Relaxed point defects in ScYTl2Te4 (R-3m)

Each is one defect in a periodic cell, named by the atoms that it adds and removes. Nearby atoms may have rearranged, and its site needn't be the most stable one. Unless it was free, the lattice is the bulk crystal's, which may come from another functional.

One Te vacancy (Sc7Te27Tl14Y7, charge +2), relaxed in r2SCAN+rVV10:
55
Lattice="-10.8014 3.7417 0 -2.1603 11.2251 0 -2.1603 -1.2472 -16.1306" pbc="T T T"
Sc -4.275 2.434 -16.119
Sc -8.645 2.504 -16.1
Sc -10.768 6.316 -16.111
Sc -13.042 9.964 -16.122
Te -6.487 1.204 -14.529
Te -12.923 4.976 -14.526
Te -8.596 5.003 -14.524
Te -4.361 4.976 -14.517
Te -10.799 8.787 -14.515
Te -12.999 12.508 -14.537
Tl -6.511 3.724 -12.163
Tl -12.972 7.489 -12.176
Tl -10.803 11.267 -12.153
Tl -10.785 3.722 -12.143
Tl -4.328 7.473 -12.05
Tl -4.319 0.009 -12.046
Tl -8.655 7.495 -12.047
Te -4.333 2.478 -9.883
Te -6.491 6.214 -9.852
Te -10.783 6.253 -9.879
Te -12.993 9.987 -9.884
Te -4.318 9.978 -9.854
Te -8.631 2.501 -9.839
Te -8.656 9.993 -9.847
Y -2.17 1.258 -8.076
Y -4.331 4.99 -8.055
Y -10.805 8.74 -8.06
Y -6.488 8.718 -8.072
Y -12.943 12.486 -8.07
Y -6.483 1.254 -8.042
Y -8.642 4.983 -8.045
Te -10.827 3.763 -6.29
Te -2.164 3.759 -6.28
Te -8.651 7.481 -6.269
Te -4.295 7.501 -6.304
Te -10.789 11.225 -6.262
Te -6.473 11.201 -6.294
Te -6.474 3.748 -6.224
Tl -4.273 2.395 -4.035
Tl -10.866 6.238 -3.966
Tl -6.407 6.336 -4.043
Tl -2.13 6.283 -3.974
Tl -8.607 9.93 -3.964
Tl -4.317 9.977 -3.959
Tl -10.906 13.737 -4.037
Te -4.312 4.839 -1.696
Te -8.524 5.083 -1.706
Te -8.776 12.532 -1.697
Te -10.804 8.73 -1.599
Te -2.166 1.128 -1.454
Te -6.381 8.792 -1.451
Te -2.266 8.787 -1.453
Sc -10.523 3.917 -0.149
Sc -4.313 7.157 -0.145
Sc -6.768 11.381 -0.144

One Y vacancy (Sc7Te28Tl14Y6, charge -3), relaxed in r2SCAN+rVV10:
55
Lattice="-10.8014 3.7417 0 -2.1603 11.2251 0 -2.1603 -1.2472 -16.1306" pbc="T T T"
Sc -4.324 2.486 -16.126
Te -6.486 1.238 -14.533
Te -12.945 4.98 -14.513
Te -8.629 4.996 -14.536
Te -4.321 4.992 -14.511
Te -10.796 8.745 -14.517
Te -6.478 8.732 -14.523
Te -12.964 12.487 -14.548
Tl -12.965 7.483 -12.181
Tl -8.606 7.497 -12.058
Tl -4.342 7.515 -12.06
Tl -6.48 11.193 -12.069
Tl -10.815 3.692 -12.049
Tl -6.523 3.778 -12.044
Tl -10.752 11.225 -12.045
Te -6.484 6.213 -9.888
Te -8.639 9.989 -9.885
Te -4.304 9.989 -9.879
Te -8.645 2.484 -9.787
Te -4.31 2.493 -9.847
Te -10.816 6.245 -9.849
Te -12.974 9.962 -9.846
Y -2.197 1.18 -8.062
Y -8.604 5.057 -8.075
Y -4.361 5.052 -8.067
Y -10.721 8.733 -8.073
Y -8.599 12.405 -8.073
Y -13.044 12.469 -8.067
Te -10.788 3.729 -6.29
Te -6.492 3.737 -6.294
Te -2.159 3.749 -6.348
Te -8.657 7.475 -6.257
Te -4.317 7.471 -6.252
Te -10.791 11.244 -6.296
Te -6.475 11.248 -6.247
Tl -4.279 2.459 -4.09
Tl -2.209 6.234 -4.09
Tl -10.789 6.286 -4.087
Tl -6.479 6.266 -4.079
Tl -8.62 9.949 -4.08
Tl -4.354 9.962 -4.08
Tl -10.798 13.722 -3.956
Te -2.173 1.238 -1.601
Te -8.655 4.996 -1.625
Te -4.315 5.001 -1.605
Te -10.798 8.717 -1.59
Te -6.484 8.728 -1.614
Te -2.163 8.715 -1.621
Te -8.64 12.469 -1.626
Sc -6.476 3.75 -0.012
Sc -8.639 7.489 0.001
Sc -4.325 7.475 -0.003
Sc -10.801 11.225 -0.002
Sc -6.477 11.234 -0.004
Sc -2.16 11.219 -0.008

One Sc vacancy (Sc6Te28Tl14Y7, charge -3), relaxed in r2SCAN+rVV10:
55
Lattice="-10.8014 3.7417 0 -2.1603 11.2251 0 -2.1603 -1.2472 -16.1306" pbc="T T T"
Sc -8.694 2.493 -16.127
Sc -10.826 6.19 -16.128
Te -10.792 8.741 -14.582
Te -6.451 1.259 -14.52
Te -8.634 4.97 -14.515
Te -4.328 5.007 -14.52
Te -12.949 5.092 -14.487
Te -6.569 8.683 -14.496
Te -12.889 12.423 -14.495
Tl -4.277 -0.041 -12.322
Tl -10.85 3.721 -12.32
Tl -12.923 7.493 -12.3
Tl -8.661 7.511 -12.291
Tl -4.312 7.534 -12.316
Tl -10.81 11.209 -12.298
Tl -6.469 3.747 -12.195
Te -8.638 2.486 -9.872
Te -4.315 2.486 -9.871
Te -6.488 6.246 -9.867
Te -10.823 6.229 -9.838
Te -12.952 9.992 -9.844
Te -8.627 9.965 -9.823
Te -4.322 9.974 -9.85
Y -6.478 1.248 -8.068
Y -2.163 1.243 -8.064
Y -8.645 4.99 -8.081
Y -4.312 4.992 -8.082
Y -10.802 8.727 -8.054
Y -6.472 8.73 -8.054
Y -12.952 12.474 -8.072
Te -10.794 3.745 -6.285
Te -2.162 3.723 -6.292
Te -6.489 3.757 -6.314
Te -8.629 7.473 -6.267
Te -4.294 7.49 -6.297
Te -10.799 11.234 -6.262
Te -6.479 11.234 -6.264
Tl -8.646 9.974 -3.94
Tl -8.677 2.538 -3.812
Tl -4.307 2.511 -3.836
Tl -10.8 6.182 -3.816
Tl -6.453 6.209 -3.843
Tl -2.192 6.226 -3.837
Tl -4.265 9.996 -3.821
Te -2.224 1.297 -1.641
Te -8.544 5.038 -1.639
Te -4.322 4.977 -1.553
Te -2.164 8.627 -1.649
Te -10.787 8.712 -1.616
Te -6.481 8.752 -1.62
Te -8.664 12.461 -1.614
Sc -2.128 3.693 -0.004
Sc -4.289 7.532 -0.007
Sc -6.42 11.228 -0.009
Sc -10.827 11.273 0

One Tl vacancy (Sc7Te28Tl13Y7, charge -1), relaxed in r2SCAN+rVV10:
55
Lattice="-10.8014 3.7417 0 -2.1603 11.2251 0 -2.1603 -1.2472 -16.1306" pbc="T T T"
Te -6.478 1.25 -14.521
Te -12.945 4.988 -14.522
Te -8.633 4.987 -14.523
Te -4.32 4.976 -14.522
Te -10.8 8.738 -14.523
Te -6.474 8.731 -14.517
Te -12.952 12.479 -14.52
Tl -4.318 -0.002 -12.183
Tl -10.797 3.742 -12.179
Tl -6.479 3.739 -12.179
Tl -12.958 7.484 -12.19
Tl -8.64 7.48 -12.187
Tl -4.315 7.48 -12.187
Tl -10.798 11.225 -12.184
Te -8.635 2.484 -9.859
Te -4.314 2.499 -9.861
Te -10.803 6.235 -9.856
Te -6.487 6.233 -9.859
Te -12.962 9.973 -9.862
Te -8.644 9.973 -9.86
Te -4.321 9.977 -9.866
Y -6.45 1.24 -8.053
Y -2.161 1.243 -8.053
Y -8.658 4.969 -8.051
Y -4.324 5.012 -8.05
Y -10.801 8.731 -8.066
Y -6.473 8.731 -8.056
Y -12.962 12.473 -8.059
Te -10.826 3.723 -6.275
Te -6.475 3.74 -6.274
Te -2.153 3.751 -6.28
Te -8.64 7.482 -6.283
Te -4.312 7.519 -6.273
Te -10.788 11.225 -6.284
Te -6.447 11.209 -6.272
Tl -4.29 2.427 -3.956
Tl -10.836 6.173 -3.953
Tl -6.434 6.293 -3.964
Tl -2.188 6.295 -3.954
Tl -8.569 9.973 -3.957
Tl -10.871 13.725 -3.96
Te -2.159 1.209 -1.621
Te -8.635 4.987 -1.611
Te -4.321 4.975 -1.607
Te -10.802 8.724 -1.617
Te -6.458 8.739 -1.616
Te -2.184 8.739 -1.619
Te -8.65 12.466 -1.608
Sc -10.8 3.74 -0.014
Sc -6.477 3.738 -0.006
Sc -2.147 3.7 -0.022
Sc -8.611 7.506 -0.02
Sc -4.314 7.485 -0.014
Sc -10.835 11.23 -0.019
Sc -6.475 11.219 -0.014

One interstitial Te atom (Sc7Te29Tl14Y7, charge -2), relaxed in r2SCAN+rVV10:
57
Lattice="-10.8014 3.7417 0 -2.1603 11.2251 0 -2.1603 -1.2472 -16.1306" pbc="T T T"
Sc -4.328 9.999 -15.694
Te -6.497 1.288 -14.762
Te -8.601 4.971 -14.757
Te -4.345 4.959 -14.743
Te -12.94 5.365 -14.699
Te -6.771 8.528 -14.67
Te -12.691 12.314 -14.676
Te -10.805 8.741 -14.615
Te -4.385 10.054 -12.799
Tl -6.49 3.73 -12.329
Tl -10.731 11.245 -12.251
Tl -4.271 7.076 -12.156
Tl -8.677 7.437 -12.202
Tl -13.026 7.55 -12.232
Tl -4.797 0.262 -12.114
Tl -10.417 3.979 -12.144
Te -8.63 2.442 -9.781
Te -4.287 2.537 -9.769
Te -6.502 6.235 -9.792
Te -10.85 6.257 -9.757
Te -8.638 9.905 -9.742
Te -12.923 10.012 -9.74
Te -4.321 9.974 -9.472
Y -8.641 4.966 -8.039
Y -4.312 5.024 -7.998
Y -10.809 8.731 -7.968
Y -8.607 12.458 -8.029
Y -2.159 1.269 -7.935
Y -6.488 8.706 -7.931
Y -12.955 12.468 -7.926
Te -6.463 3.721 -6.252
Te -10.758 3.77 -6.206
Te -2.165 3.799 -6.18
Te -8.676 7.43 -6.22
Te -10.749 11.246 -6.214
Te -6.494 11.236 -6.195
Te -4.341 7.457 -6.149
Tl -8.639 9.953 -4.016
Tl -4.251 2.429 -3.926
Tl -8.652 2.527 -3.915
Tl -10.821 6.198 -3.902
Tl -6.575 6.161 -3.935
Tl -2.129 6.356 -3.912
Tl -4.271 10.012 -3.918
Te -4.319 4.976 -1.829
Te -10.781 8.746 -1.809
Te -6.497 8.727 -1.817
Te -8.644 12.428 -1.8
Te -2.088 1.176 -1.564
Te -8.744 4.957 -1.588
Te -2.146 8.833 -1.591
Sc -6.478 3.732 -0.208
Sc -2.156 3.762 -0.202
Sc -8.618 7.525 -0.161
Sc -4.334 7.469 -0.207
Sc -10.773 11.203 -0.159
Sc -6.511 11.182 -0.142

One interstitial Te atom (Sc7Te29Tl14Y7, charge -1, atomic moments summing to 0.6 μB), relaxed in r2SCAN+rVV10:
57
Lattice="-10.8014 3.7417 0 -2.1603 11.2251 0 -2.1603 -1.2472 -16.1306" pbc="T T T"
Sc -2.207 -1.082 -15.734
Te -12.945 5.514 -14.971
Te -6.546 1.354 -14.771
Te -8.61 5.036 -14.713
Te -4.357 5.022 -14.593
Te -6.657 8.636 -14.569
Te -10.772 8.768 -14.588
Te -12.837 12.408 -14.595
Te -2.304 -0.261 -12.806
Tl -10.142 3.73 -12.155
Tl -6.461 3.743 -12.241
Tl -12.969 7.285 -12.155
Tl -8.681 7.471 -12.169
Tl -4.344 7.616 -12.245
Tl -10.842 11.198 -12.188
Tl -7.356 11.487 -12.068
Te -6.467 6.157 -9.854
Te -12.955 9.891 -9.859
Te -4.296 2.405 -9.767
Te -10.796 6.109 -9.819
Te -8.526 2.315 -9.698
Te -8.647 9.811 -9.677
Te -4.3 9.846 -9.626
Y -2.128 1.148 -7.995
Y -8.592 4.895 -8.043
Y -4.308 4.934 -8.045
Y -10.844 8.615 -8.018
Y -6.457 8.61 -7.965
Y -12.93 12.355 -7.99
Y -8.565 12.349 -7.921
Te -10.736 3.675 -6.261
Te -6.434 3.68 -6.225
Te -2.18 3.681 -6.232
Te -8.674 7.383 -6.249
Te -4.301 7.383 -6.195
Te -10.774 11.125 -6.219
Te -6.409 11.115 -6.176
Tl -6.572 6.211 -3.983
Tl -8.66 9.929 -3.985
Tl -4.28 2.409 -3.92
Tl -10.832 6.187 -3.944
Tl -2.121 6.308 -3.897
Tl -4.181 9.979 -3.936
Tl -10.798 13.708 -3.935
Te -4.407 5.058 -1.809
Te -6.403 8.814 -1.795
Te -10.803 8.769 -1.748
Te -8.671 12.446 -1.717
Te -2.127 1.224 -1.572
Te -8.728 4.991 -1.632
Te -2.127 8.834 -1.556
Sc -6.549 3.78 -0.179
Sc -2.322 3.857 -0.224
Sc -8.46 7.591 -0.213
Sc -4.275 7.533 -0.12
Sc -10.8 11.213 -0.078
Sc -6.503 11.239 -0.096

One interstitial Y atom (Sc7Te28Tl14Y8, charge +3), relaxed in r2SCAN+rVV10:
57
Lattice="-10.8014 3.7417 0 -2.1603 11.2251 0 -2.1603 -1.2472 -16.1306" pbc="T T T"
Te -12.946 4.963 -14.567
Te -6.454 8.752 -14.572
Te -12.983 12.486 -14.571
Te -6.52 1.258 -14.53
Te -8.616 5.033 -14.54
Te -4.301 4.956 -14.533
Te -10.8 8.732 -14.524
Y -4.321 9.978 -12.91
Tl -6.484 3.744 -12.208
Tl -12.911 7.431 -12.169
Tl -8.627 7.569 -12.161
Tl -10.886 11.206 -12.164
Tl -4.788 0.288 -11.994
Tl -10.318 4.017 -12.01
Tl -4.327 6.938 -11.992
Te -8.613 2.479 -9.854
Te -4.33 2.53 -9.854
Te -6.513 6.222 -9.855
Te -4.32 9.975 -9.905
Te -10.787 6.256 -9.849
Te -12.965 9.944 -9.846
Te -8.671 9.998 -9.844
Y -2.166 1.272 -8.06
Y -6.507 8.723 -8.06
Y -12.936 12.457 -8.063
Y -6.46 1.262 -8.021
Y -8.65 4.969 -8.031
Y -4.344 5.007 -8.029
Y -10.803 8.732 -8.023
Te -10.824 3.728 -6.306
Te -2.169 3.732 -6.285
Te -6.482 3.755 -6.256
Te -8.633 7.485 -6.281
Te -4.315 7.516 -6.308
Te -10.801 11.234 -6.277
Te -6.455 11.212 -6.297
Tl -8.646 2.509 -4
Tl -4.344 2.478 -3.998
Tl -10.819 6.224 -4.004
Tl -2.153 6.225 -4.007
Tl -6.459 6.272 -3.998
Tl -8.636 9.978 -3.957
Tl -4.318 9.969 -3.983
Te -8.609 5.026 -1.657
Te -2.21 1.258 -1.647
Te -4.322 4.984 -1.629
Te -10.812 8.688 -1.614
Te -6.449 8.749 -1.599
Te -2.147 8.677 -1.649
Te -8.675 12.497 -1.605
Sc -10.797 3.742 -0.292
Sc -8.579 7.533 -0.051
Sc -2.205 3.735 -0.043
Sc -6.46 3.793 -0.045
Sc -4.283 7.45 -0.045
Sc -10.788 11.144 -0.048
Sc -6.553 11.259 -0.044

One interstitial Y atom (Sc7Te28Tl14Y8, charge +2, atomic moments summing to 0.6 μB), relaxed in r2SCAN+rVV10:
57
Lattice="-10.8014 3.7417 0 -2.1603 11.2251 0 -2.1603 -1.2472 -16.1306" pbc="T T T"
Te -12.937 5.006 -14.555
Te -8.617 5.017 -14.566
Te -12.945 12.468 -14.552
Te -6.515 1.265 -14.54
Te -4.303 4.952 -14.542
Te -10.805 8.744 -14.545
Te -6.476 8.73 -14.548
Y -4.31 9.981 -12.919
Tl -6.5 3.753 -12.213
Tl -12.9 7.444 -12.19
Tl -8.637 7.553 -12.205
Tl -10.874 11.206 -12.19
Tl -4.795 0.283 -12.025
Tl -10.313 4.046 -12.045
Tl -4.34 6.927 -12.034
Te -8.619 2.472 -9.851
Te -4.325 2.529 -9.861
Te -6.52 6.225 -9.854
Te -4.322 9.977 -9.904
Te -10.792 6.259 -9.836
Te -12.959 9.949 -9.848
Te -8.671 9.981 -9.844
Y -2.165 1.267 -8.061
Y -6.504 8.724 -8.06
Y -12.94 12.457 -8.064
Y -6.46 1.255 -8.03
Y -8.652 4.97 -8.03
Y -4.339 5.007 -8.037
Y -10.806 8.733 -8.013
Te -10.823 3.726 -6.302
Te -2.172 3.732 -6.282
Te -6.481 3.752 -6.264
Te -8.632 7.484 -6.269
Te -4.314 7.511 -6.31
Te -10.797 11.239 -6.27
Te -6.459 11.212 -6.294
Tl -8.649 2.513 -3.97
Tl -4.344 2.481 -3.974
Tl -10.821 6.218 -3.976
Tl -2.155 6.23 -3.984
Tl -6.453 6.263 -3.979
Tl -4.314 9.97 -3.959
Tl -8.638 9.978 -3.941
Te -8.605 5.025 -1.674
Te -2.15 8.685 -1.665
Te -2.203 1.251 -1.65
Te -4.312 4.986 -1.626
Te -10.811 8.694 -1.618
Te -6.452 8.747 -1.602
Te -8.673 12.49 -1.607
Sc -10.795 3.748 -0.178
Sc -2.2 3.713 -0.05
Sc -6.477 3.796 -0.062
Sc -8.594 7.515 -0.054
Sc -10.812 11.166 -0.055
Sc -4.279 7.471 -0.043
Sc -6.532 11.257 -0.046

One interstitial Sc atom (Sc8Te28Tl14Y7, charge +3), relaxed in r2SCAN+rVV10:
57
Lattice="-10.8014 3.7417 0 -2.1603 11.2251 0 -2.1603 -1.2472 -16.1306" pbc="T T T"
Te -6.521 1.26 -14.499
Te -12.953 4.907 -14.486
Te -4.305 4.95 -14.499
Te -8.613 5.036 -14.51
Te -10.802 8.733 -14.49
Te -6.406 8.777 -14.491
Te -13.034 12.514 -14.488
Sc -4.325 9.976 -12.977
Tl -6.484 3.747 -12.173
Tl -12.924 7.436 -12.137
Tl -8.631 7.551 -12.129
Tl -10.867 11.214 -12.137
Tl -4.713 0.248 -11.995
Tl -10.388 3.97 -12.012
Tl -4.326 7.024 -11.992
Te -4.319 9.977 -10.035
Te -8.612 2.488 -9.84
Te -4.336 2.523 -9.84
Te -6.504 6.22 -9.843
Te -10.782 6.253 -9.84
Te -12.964 9.943 -9.842
Te -8.67 10.002 -9.838
Y -2.164 1.26 -8.08
Y -6.496 8.728 -8.084
Y -12.945 12.462 -8.086
Y -6.465 1.26 -8.008
Y -8.646 4.978 -8.017
Y -4.338 5.004 -8.018
Y -10.8 8.732 -8.016
Te -10.83 3.724 -6.312
Te -2.163 3.719 -6.28
Te -8.619 7.501 -6.273
Te -4.314 7.527 -6.315
Te -10.816 11.239 -6.272
Te -6.447 11.203 -6.302
Te -6.48 3.756 -6.235
Tl -8.653 2.508 -3.986
Tl -4.34 2.47 -3.978
Tl -10.813 6.221 -3.994
Tl -2.158 6.223 -3.992
Tl -6.456 6.28 -3.979
Tl -4.315 9.967 -3.971
Tl -8.639 9.986 -3.94
Te -2.206 1.252 -1.61
Te -8.612 5.026 -1.621
Te -4.326 4.983 -1.593
Te -10.813 8.677 -1.568
Te -2.145 8.681 -1.612
Te -6.445 8.757 -1.555
Te -8.692 12.501 -1.551
Sc -10.796 3.742 -0.241
Sc -2.21 3.726 -0.005
Sc -6.469 3.8 -0.003
Sc -8.574 7.525 -0.008
Sc -4.275 7.454 -0.005
Sc -10.804 11.139 -0.003
Sc -6.551 11.269 -0.001

One interstitial Sc atom (Sc8Te28Tl14Y7, charge +2, atomic moments summing to 0.7 μB), relaxed in r2SCAN+rVV10:
57
Lattice="-10.8014 3.7417 0 -2.1603 11.2251 0 -2.1603 -1.2472 -16.1306" pbc="T T T"
Te -6.514 1.265 -14.511
Te -4.308 4.949 -14.506
Te -12.947 4.972 -14.473
Te -8.612 5.021 -14.526
Te -10.802 8.743 -14.512
Te -6.453 8.744 -14.476
Te -12.977 12.484 -14.468
Sc -4.317 9.977 -13.001
Tl -6.492 3.747 -12.18
Tl -12.906 7.456 -12.163
Tl -8.642 7.539 -12.17
Tl -10.857 11.207 -12.161
Tl -4.72 0.24 -12.026
Tl -10.391 3.992 -12.041
Tl -4.335 7.018 -12.03
Te -4.319 9.978 -10.028
Te -4.331 2.524 -9.851
Te -8.614 2.484 -9.843
Te -6.514 6.223 -9.845
Te -10.787 6.258 -9.831
Te -12.959 9.947 -9.841
Te -8.673 9.988 -9.838
Y -2.165 1.254 -8.084
Y -6.492 8.732 -8.087
Y -12.949 12.465 -8.091
Y -6.466 1.255 -8.018
Y -8.65 4.977 -8.018
Y -4.335 5.002 -8.026
Y -10.805 8.733 -8.005
Te -10.83 3.721 -6.307
Te -2.169 3.715 -6.28
Te -8.618 7.497 -6.267
Te -4.312 7.523 -6.317
Te -10.815 11.244 -6.269
Te -6.451 11.207 -6.301
Te -6.481 3.754 -6.248
Tl -8.652 2.511 -3.956
Tl -4.34 2.476 -3.955
Tl -10.813 6.218 -3.967
Tl -2.158 6.227 -3.969
Tl -6.453 6.269 -3.958
Tl -8.639 9.984 -3.928
Tl -4.314 9.968 -3.945
Te -2.196 1.247 -1.612
Te -8.612 5.023 -1.63
Te -4.318 4.983 -1.587
Te -10.81 8.685 -1.572
Te -2.148 8.693 -1.623
Te -6.451 8.752 -1.558
Te -8.685 12.494 -1.559
Sc -10.795 3.75 -0.095
Sc -2.199 3.706 -0.011
Sc -6.487 3.799 -0.017
Sc -8.592 7.505 -0.008
Sc -4.271 7.474 -0.007
Sc -10.821 11.164 -0.008
Sc -6.528 11.265 -0.005

Te in place of one Y atom (Sc7Te29Tl14Y6, charge -1), relaxed in r2SCAN+rVV10:
56
Lattice="-10.8014 3.7417 0 -2.1603 11.2251 0 -2.1603 -1.2472 -16.1306" pbc="T T T"
Sc -6.477 6.272 -16.068
Te -6.478 1.177 -14.622
Te -10.801 8.719 -14.562
Te -12.955 4.989 -14.526
Te -8.649 4.973 -14.479
Te -4.314 4.991 -14.493
Te -6.493 8.776 -14.521
Te -12.958 12.468 -14.518
Tl -4.347 0.009 -12.195
Tl -6.44 3.504 -12.158
Tl -10.773 3.717 -12.19
Tl -12.982 7.469 -12.181
Tl -10.749 11.173 -12.232
Tl -8.648 7.441 -12.118
Tl -4.377 7.467 -12.14
Te -6.507 5.879 -10.199
Te -12.953 9.979 -9.902
Te -8.62 2.361 -9.845
Te -4.289 2.398 -9.787
Te -10.878 6.208 -9.847
Te -8.603 9.972 -9.827
Te -4.308 10.012 -9.819
Y -8.623 4.962 -8.214
Y -4.379 5.001 -8.195
Te -6.431 8.814 -8.153
Y -10.803 8.712 -8.088
Y -12.941 12.454 -8.062
Y -2.207 1.234 -7.911
Y -8.577 12.429 -7.934
Te -6.52 3.815 -6.353
Te -8.561 7.487 -6.42
Te -4.379 7.506 -6.375
Te -10.748 3.735 -6.283
Te -2.17 3.852 -6.301
Te -10.81 11.191 -6.242
Te -6.48 11.611 -5.854
Tl -6.463 6.248 -3.993
Tl -10.766 6.295 -4.034
Tl -8.595 9.954 -4.016
Tl -4.338 10.004 -4.008
Tl -10.78 13.717 -3.959
Tl -4.382 2.78 -3.947
Tl -2.25 6.287 -3.933
Te -2.152 1.279 -1.678
Te -8.646 4.99 -1.626
Te -10.823 8.733 -1.628
Te -6.472 8.694 -1.616
Te -2.162 8.741 -1.584
Te -8.65 12.471 -1.647
Te -4.333 5.08 -1.5
Sc -6.479 11.209 -0.075
Sc -0.014 0.019 -0.021
Sc -6.494 3.73 -0.001
Sc -2.158 3.758 -0.012
Sc -8.636 7.471 -0.005
Sc -10.804 11.22 -0.006

Te in place of one Y atom (Sc7Te29Tl14Y6, charge -3), relaxed in r2SCAN+rVV10:
56
Lattice="-10.8014 3.7417 0 -2.1603 11.2251 0 -2.1603 -1.2472 -16.1306" pbc="T T T"
Sc -4.349 2.484 -16.103
Sc -10.798 6.232 -16.094
Sc -12.959 9.966 -16.115
Sc -4.352 9.973 -16.129
Te -6.56 1.24 -14.589
Te -8.551 5.038 -14.592
Te -12.953 4.965 -14.472
Te -4.333 4.991 -14.512
Te -10.809 8.739 -14.498
Te -6.51 8.761 -14.52
Te -12.981 12.493 -14.529
Tl -10.456 3.846 -12.347
Tl -4.516 0.073 -12.171
Tl -4.401 7.433 -12.162
Tl -13.01 7.438 -12.123
Tl -6.505 3.638 -12.049
Tl -8.665 7.51 -11.98
Tl -10.788 11.207 -12.005
Te -4.085 10.28 -10.516
Te -6.55 6.039 -9.995
Te -13.042 9.949 -9.862
Te -8.672 10.001 -9.861
Te -8.679 2.447 -9.779
Te -4.352 2.464 -9.763
Te -10.894 6.212 -9.833
Te -5.216 9.007 -8.259
Y -2.322 0.921 -8.056
Y -8.67 5.036 -8.096
Y -10.779 8.706 -8.088
Y -13.124 12.469 -8.103
Y -4.408 5.069 -8.042
Y -8.665 12.41 -8.009
Te -2.191 3.65 -6.422
Te -10.813 3.719 -6.286
Te -6.557 3.776 -6.298
Te -8.645 7.492 -6.322
Te -10.888 11.214 -6.31
Te -4.2 7.278 -5.874
Te -6.635 11.471 -5.946
Tl -10.79 6.306 -4.171
Tl -8.728 9.916 -4.076
Tl -4.345 2.675 -4.012
Tl -2.058 6.005 -3.969
Tl -6.604 6.234 -4.004
Tl -4.395 10.019 -4.007
Tl -10.816 13.686 -4.014
Te -2.193 1.269 -1.604
Te -8.705 4.989 -1.6
Te -4.316 5.05 -1.568
Te -6.514 8.736 -1.631
Te -2.145 8.718 -1.643
Te -8.669 12.466 -1.647
Te -10.796 8.682 -1.517
Sc -6.516 3.753 -0.05
Sc -4.284 7.543 -0.039
Sc -6.508 11.233 -0.031

Te in place of one Sc atom (Sc6Te29Tl14Y7, charge -1), relaxed in r2SCAN+rVV10:
56
Lattice="-10.8014 3.7417 0 -2.1603 11.2251 0 -2.1603 -1.2472 -16.1306" pbc="T T T"
Te -12.96 2.494 -16.127
Sc -8.638 2.483 -16.121
Sc -4.286 2.57 -16.011
Sc -10.798 6.336 -15.996
Te -6.504 8.64 -14.601
Te -12.948 12.385 -14.586
Te -6.481 1.257 -14.479
Te -8.621 4.975 -14.508
Te -4.369 5.074 -14.545
Te -10.766 8.856 -14.507
Te -12.955 5.455 -14.235
Tl -4.246 -0.002 -12.278
Tl -10.863 3.753 -12.28
Tl -6.479 3.746 -12.177
Tl -8.631 7.485 -12.187
Tl -4.301 7.508 -12.189
Tl -13.009 7.761 -12.201
Tl -10.826 11.277 -12.13
Te -4.327 2.498 -9.89
Te -10.803 6.248 -9.915
Te -6.475 6.235 -9.852
Te -8.631 9.985 -9.866
Te -8.657 2.508 -9.834
Te -4.312 9.943 -9.846
Te -12.973 10.055 -9.761
Y -6.48 1.248 -8.068
Y -2.161 1.228 -8.137
Y -8.65 5.002 -8.08
Y -4.318 4.98 -8.054
Y -10.802 8.741 -8.082
Y -6.47 8.717 -8.054
Y -12.958 12.492 -7.997
Te -2.148 3.667 -6.374
Te -6.487 3.737 -6.27
Te -10.809 3.777 -6.287
Te -8.645 7.484 -6.282
Te -6.463 11.214 -6.302
Te -4.317 7.472 -6.22
Te -10.792 11.222 -6.245
Tl -4.291 2.442 -4.002
Tl -8.641 9.975 -3.958
Tl -2.113 5.963 -3.934
Tl -10.818 6.211 -3.944
Tl -6.491 6.234 -3.944
Tl -4.258 9.968 -3.855
Tl -10.872 13.722 -3.859
Te -2.165 8.269 -1.899
Te -8.638 12.463 -1.656
Te -4.352 4.865 -1.628
Te -10.751 8.646 -1.591
Te -6.5 8.745 -1.627
Te -2.166 1.334 -1.547
Te -8.617 5.079 -1.532
Sc -4.323 7.384 -0.139
Sc -10.833 11.149 -0.124
Sc -6.48 11.239 -0.014

Te in place of one Sc atom (Sc6Te29Tl14Y7, charge -3), loosely relaxed in r2SCAN+rVV10:
56
Lattice="-10.8014 3.7417 0 -2.1603 11.2251 0 -2.1603 -1.2472 -16.1306" pbc="T T T"
Sc -8.756 2.49 -16.076
Sc -4.366 2.496 -16.061
Sc -8.642 10.039 -16.098
Sc -6.662 6.224 -15.967
Sc -10.9 6.397 -15.968
Sc -13.053 10.004 -16.05
Te -6.515 1.304 -14.456
Te -12.987 5.07 -14.504
Te -6.593 8.707 -14.487
Te -8.746 4.957 -14.369
Te -4.394 5.004 -14.417
Te -10.836 8.835 -14.445
Te -12.914 12.401 -14.396
Tl -10.949 3.694 -12.26
Tl -12.977 7.456 -12.285
Tl -4.363 7.551 -12.288
Tl -6.478 11.189 -12.302
Tl -6.49 3.767 -12.152
Tl -8.648 7.523 -12.247
Tl -10.809 11.292 -12.217
Te -8.618 2.51 -9.866
Te -4.311 2.461 -9.87
Te -10.831 6.203 -9.854
Te -6.482 6.27 -9.867
Te -12.92 9.985 -9.89
Te -8.622 9.958 -9.808
Te -4.343 9.954 -9.832
Y -6.461 1.243 -8.057
Y -2.164 1.206 -8.06
Y -8.639 5.014 -8.099
Y -4.272 5.001 -8.134
Y -10.801 8.687 -8.074
Y -12.914 12.475 -8.12
Y -6.483 8.728 -8.02
Te -6.449 3.816 -6.382
Te -10.754 3.719 -6.314
Te -2.162 3.672 -6.313
Te -4.22 7.513 -6.349
Te -10.801 11.183 -6.299
Te -8.639 7.458 -6.233
Te -6.472 11.227 -6.221
Tl -8.458 2.45 -4.026
Tl -2.19 6.016 -3.996
Tl -6.209 6.377 -4.027
Tl -8.669 9.945 -3.872
Tl -4.503 2.564 -3.828
Tl -10.795 5.997 -3.74
Tl -4.116 10.129 -3.696
Te -2.517 1.479 -1.666
Te -8.18 5.532 -1.689
Te -10.083 3.414 -1.583
Te -2.406 8.167 -1.642
Te -6.501 8.838 -1.55
Te -4.403 4.949 -1.481
Te -10.831 8.732 -1.544
Te -8.745 12.427 -1.525
